Relaxed surfaces of FeIr2Mg2 (I4/mmm)

Miller indices refer to the conventional cell with roughly a = 3.1 Å, c = 16.5 Å. A slab's termination, or an adsorbate's site, needn't be the most stable one. Unless it was free, the lattice is the bulk crystal's, which may come from another functional.

A (001) slab (2 Fe, 4 Ir and 4 Mg atoms), relaxed in RPBE:
10
Lattice="3.0963 0 0 0 3.0963 0 0 0 28.8668" pbc="T T F"
Mg 1.548 1.548 7.188
Ir 0 0 8.761
Fe 1.548 1.548 10.23
Ir 0 0 11.696
Mg 1.548 1.548 13.288
Mg 0 0 15.579
Ir 1.548 1.548 17.171
Fe 0 0 18.637
Ir 1.548 1.548 20.105
Mg 0 0 21.679

A (001) slab with H added as an adsorbate (8 Fe, 1 H, 16 Ir and 16 Mg atoms, net moment 0.4 μB), relaxed in RPBE with the first 28 atoms held:
41
Lattice="6.1926 0 0 0 6.1926 0 0 0 28.8668" pbc="T T F"
Mg 1.548 1.548 5.938
Mg 4.644 1.548 5.938
Mg 1.548 4.644 5.938
Mg 4.644 4.644 5.938
Ir 0 0 7.511
Ir 3.096 0 7.511
Ir 0 3.096 7.511
Ir 3.096 3.096 7.511
Fe 1.548 1.548 8.98
Fe 4.644 1.548 8.98
Fe 1.548 4.644 8.98
Fe 4.644 4.644 8.98
Ir 0 0 10.446
Ir 3.096 0 10.446
Ir 0 3.096 10.446
Ir 3.096 3.096 10.446
Mg 1.548 1.548 12.038
Mg 4.644 1.548 12.038
Mg 1.548 4.644 12.038
Mg 4.644 4.644 12.038
Mg 0 0 14.329
Mg 3.096 0 14.329
Mg 0 3.096 14.329
Mg 3.096 3.096 14.329
Ir 1.548 1.548 15.921
Ir 4.644 1.548 15.921
Ir 1.548 4.644 15.921
Ir 4.644 4.644 15.921
Fe 0.003 0.003 17.371
Fe 3.094 0.003 17.371
Fe 0.003 3.094 17.371
Fe 3.094 3.094 17.371
Ir 4.644 4.644 18.816
Ir 1.548 1.548 18.931
Ir 4.644 1.548 18.853
Ir 1.548 4.644 18.853
Mg 3.142 3.142 20.409
Mg 6.147 3.142 20.409
Mg 3.142 6.147 20.409
Mg 6.147 6.147 20.409
H 1.548 1.548 20.617

A (001) slab (8 Fe, 16 Ir and 16 Mg atoms), relaxed in RPBE with the first 28 atoms held:
40
Lattice="6.1926 0 0 0 6.1926 0 0 0 28.8668" pbc="T T F"
Mg 1.548 1.548 5.938
Mg 4.644 1.548 5.938
Mg 1.548 4.644 5.938
Mg 4.644 4.644 5.938
Ir 0 0 7.511
Ir 3.096 0 7.511
Ir 0 3.096 7.511
Ir 3.096 3.096 7.511
Fe 1.548 1.548 8.98
Fe 4.644 1.548 8.98
Fe 1.548 4.644 8.98
Fe 4.644 4.644 8.98
Ir 0 0 10.446
Ir 3.096 0 10.446
Ir 0 3.096 10.446
Ir 3.096 3.096 10.446
Mg 1.548 1.548 12.038
Mg 4.644 1.548 12.038
Mg 1.548 4.644 12.038
Mg 4.644 4.644 12.038
Mg 0 0 14.329
Mg 3.096 0 14.329
Mg 0 3.096 14.329
Mg 3.096 3.096 14.329
Ir 1.548 1.548 15.921
Ir 4.644 1.548 15.921
Ir 1.548 4.644 15.921
Ir 4.644 4.644 15.921
Fe 0 0 17.387
Fe 3.097 0 17.387
Fe 0 3.097 17.387
Fe 3.097 3.097 17.387
Ir 1.548 1.548 18.856
Ir 4.644 1.548 18.856
Ir 1.548 4.644 18.856
Ir 4.644 4.644 18.856
Mg 0 0 20.43
Mg 3.096 0 20.43
Mg 0 3.096 20.43
Mg 3.096 3.096 20.43
